Relaxed point defects in WNiPd (Pmmn)

Each is one defect in a periodic cell, named by the atoms that it adds and removes. Nearby atoms may have rearranged, and its site needn't be the most stable one. Unless it was free, the lattice is the bulk crystal's, which may come from another functional.

One Ni vacancy (Ni23Pd24W24), relaxed in r2SCAN:
71
Lattice="0 7.9844 -7.4852 -8.1356 0 7.4852 -16.2713 15.9688 14.9705" pbc="T T T"
W -0.688 5.987 -4.788
W -4.745 9.977 -2.673
Ni -6.098 8.624 -0.888
W -3.404 5.991 -0.806
Ni -6.118 11.319 -0.84
W -2.033 1.992 0.796
W -7.458 9.932 0.783
Ni -4.756 4.657 0.876
Ni -7.458 7.329 0.881
Ni -4.753 7.316 0.877
W -8.794 13.969 2.628
Pd -3.39 3.339 2.744
W -6.091 5.987 2.697
Pd -8.798 11.348 2.672
Pd -3.379 0.652 2.752
Pd -6.104 3.344 2.754
Pd -8.811 8.638 2.755
Pd -6.105 8.638 2.755
Pd -10.164 12.624 4.726
Pd -7.458 4.64 4.773
Pd -10.156 7.32 4.774
Pd -7.458 7.32 4.769
W -10.165 9.983 4.795
Pd -12.883 12.624 4.76
Pd -12.895 15.305 4.774
W -12.886 17.968 4.795
Ni -8.797 3.335 6.645
Ni -11.531 8.645 6.6
Ni -8.814 8.658 6.614
Ni -11.513 11.312 6.601
Ni -14.237 16.642 6.614
Ni -14.244 19.303 6.602
W -11.511 13.975 6.679
W -8.789 5.957 6.752
W -14.262 13.942 6.752
W -12.882 9.976 8.281
W -10.173 9.982 8.286
W -15.593 17.986 8.287
Ni -10.193 4.648 8.351
Ni -10.198 7.326 8.362
Ni -12.858 12.632 8.351
Ni -15.593 15.34 8.357
Ni -12.853 15.31 8.362
Ni -15.593 20.639 8.372
W -14.257 13.969 10.113
W -11.542 5.987 10.171
Pd -11.536 8.636 10.237
Pd -14.253 11.348 10.158
Pd -11.525 11.324 10.229
Pd -16.953 16.627 10.221
Pd -14.234 16.627 10.221
Pd -16.947 19.312 10.239
Pd -15.593 12.624 12.195
Pd -18.303 15.305 12.202
Pd -15.593 15.308 12.205
Pd -21.023 20.608 12.211
Pd -18.304 20.608 12.246
Pd -21.019 23.289 12.202
W -15.593 9.984 12.277
W -18.306 17.961 12.297
Ni -16.942 11.319 14.087
Ni -19.656 16.63 14.085
Ni -16.953 16.608 14.083
Ni -19.673 19.297 14.087
W -16.947 13.966 14.156
W -22.375 21.951 14.156
Ni -18.295 12.641 15.847
Ni -18.298 15.301 15.848
W -21.014 17.966 15.772
W -19.645 13.971 17.657
W -23.729 17.964 19.782
